Relaxed crystal structures

MgV5O10 (P-1), relaxed in r2SCAN:
{"group": "P-1", "cell": {"a": 5.577, "b": 5.067, "c": 6.92, "alpha": 90.35, "beta": 109.27, "gamma": 63.03}, "sites": [["Mg", "1a", 0, 0, 0], ["V", "1b", 0, 0, 0.5], ["V", "2i", 0.2585, 0.3743, 0.2207], ["V", "2i", 0.2685, 0.358, 0.7249], ["O", "2i", 0.0029, 0.7952, 0.2603], ["O", "2i", 0.1659, 0.2612, 0.4439], ["O", "2i", 0.1608, 0.5675, 0.9421], ["O", "2i", 0.4024, 0.961, 0.168], ["O", "2i", 0.38, 0.6507, 0.6657]]}
